Relaxed structures from a DFT study of these cases:
- solid Fe(C7H16N3)2(tmeda) (C7H16N3 has SMILES CC(C)[N-]N=NC(C)(C)C); molecular crystal, 2 formula units per primitive cell
- gaseous Fe(C7H16N3)2(tmeda) (C7H16N3 has SMILES CC(C)[N-]N=NC(C)(C)C); 2 formula units per primitive cell

They can include metastable forms, forms that only their symmetry keeps from distorting, and reference structures, such as a clean host or a free molecule. Many lattices were held, and may come from another functional.

The crystal (FeC20H48N8, net moment 8 μB), relaxed in rev-vdW-DF2 with the lattice free:
{"group": "C2/c", "cell": {"a": 9.64, "b": 16.161, "c": 16.27, "beta": 93.04}, "sites": [["C", "8f", 0.0363, 0.1585, 0.4004], ["C", "8f", 0.0742, 0.096, 0.268], ["C", "8f", 0.1011, 0.4951, 0.8485], ["C", "8f", 0.111, 0.2425, 0.8745], ["C", "8f", 0.1191, 0.3876, 0.4488], ["C", "8f", 0.1666, 0.0621, 0.6157], ["C", "8f", 0.1768, 0.4234, 0.3703], ["C", "8f", 0.2102, 0.1048, 0.9226], ["C", "8f", 0.2436, 0.1906, 0.8888], ["C", "8f", 0.2469, 0.3218, 0.6631], ["Fe", "4e", 0, 0.2799, 0.25], ["H", "8f", 0.0098, 0.3693, 0.4373], ["H", "8f", 0.0114, 0.4938, 0.1612], ["H", "8f", 0.0418, 0.2133, 0.8266], ["H", "8f", 0.054, 0.2478, 0.9314], ["H", "8f", 0.0585, 0.2134, 0.4388], ["H", "8f", 0.076, 0.1027, 0.4336], ["H", "8f", 0.077, 0.1532, 0.1097], ["H", "8f", 0.0963, 0.0376, 0.3022], ["H", "8f", 0.114, 0.1203, 0.5974], ["H", "8f", 0.118, 0.4492, 0.8983], ["H", "8f", 0.121, 0.0404, 0.6723], ["H", "8f", 0.1254, 0.4337, 0.4988], ["H", "8f", 0.1356, 0.3056, 0.8542], ["H", "8f", 0.1356, 0.0723, 0.8805], ["H", "8f", 0.1386, 0.4692, 0.791], ["H", "8f", 0.146, 0.0163, 0.5663], ["H", "8f", 0.1476, 0.0984, 0.2185], ["H", "8f", 0.1642, 0.1103, 0.983], ["H", "8f", 0.179, 0.3327, 0.4697], ["H", "8f", 0.188, 0.2772, 0.0647], ["H", "8f", 0.1953, 0.4334, 0.0699], ["H", "8f", 0.1988, 0.309, 0.7215], ["H", "8f", 0.2001, 0.3784, 0.6347], ["H", "8f", 0.2263, 0.2689, 0.6218], ["N", "8f", 0.1021, 0.1686, 0.3214], ["N", "8f", 0.1459, 0.3623, 0.3043], ["N", "8f", 0.1766, 0.3122, 0.1856], ["N", "8f", 0.223, 0.367, 0.2407]]}

A free molecule (20 C, 1 Fe, 48 H and 8 N atoms, net moment 4 μB), relaxed in rev-vdW-DF2:
77
pbc="F F F"
H -0.211 -4.227 3.187
H -0.876 -2.648 3.697
H -1.3 -3.313 2.104
H 2.132 -3.313 3.708
H 2.742 -1.895 2.816
H 1.497 -1.682 4.078
H -2.288 3.896 -2.767
H -2.659 2.179 -3.103
H -2.701 2.783 -1.431
H -0.086 3.584 -4.052
H 1.117 2.406 -3.464
H -0.37 1.832 -4.267
H -2.43 2.175 4.122
H -0.696 1.744 4.1
H -1.926 0.459 4.114
H -3.894 1.682 2.055
H -3.117 1.02 0.583
H -3.305 -0.007 2.03
H -2.247 3.579 1.972
H -0.496 3.281 2.101
H -1.357 2.889 0.582
H -2.991 -2.893 -3.21
H -1.511 -2.037 -3.729
H -2.964 -1.106 -3.292
H -3.787 -2.7 -0.764
H -2.773 -1.8 0.407
H -3.67 -0.917 -0.858
H -1.777 -4.112 -1.296
H -0.296 -3.386 -1.968
H -0.693 -3.161 -0.238
H 1.118 -3.161 1.416
H -0.236 3.277 -1.564
H 1.765 -2.77 -0.937
H 3.476 -2.499 -1.422
H 2.886 -1.992 0.2
H 1.465 0.037 -3.195
H 2.69 -1.268 -3.427
H 1.016 -1.653 -2.885
H 1.21 3.164 0.437
H 2.995 3.356 0.334
H 2.065 2.648 -1.032
H 2.373 0.471 2.55
H 3.234 2.053 2.431
H 1.436 1.978 2.473
H 4.273 -0.232 -1.649
H 3.08 1.05 -1.951
H 4.37 1.377 0.196
H 3.703 -0.152 0.811
N -0.474 -0.517 2.254
N -1.288 0.284 -1.958
N 0.408 -1.236 1.585
N -0.451 1.23 -1.578
N -0.678 0.601 1.612
N -0.985 -0.821 -1.332
C -0.489 -3.218 2.842
C 1.843 -2.345 3.268
C -2.175 2.865 -2.394
C 0.038 2.594 -3.584
C -1.693 1.459 3.726
C -3.097 1.017 1.683
C -1.437 2.892 1.68
C -2.372 -1.997 -3.042
C -3.11 -1.839 -0.64
C -1.118 -3.231 -1.25
C 0.728 -2.519 2.228
C -0.69 2.524 -2.234
C -1.721 1.476 2.192
C -1.901 -1.955 -1.583
C 2.615 -2.079 -0.86
C 1.832 -0.923 -2.812
C 2.136 2.708 0.062
C 2.341 1.476 2.11
C 3.317 0.205 -1.286
C 3.492 0.697 0.142
N 2.219 -0.77 -1.401
N 2.279 1.366 0.645
Fe 0.449 0.059 -0.075
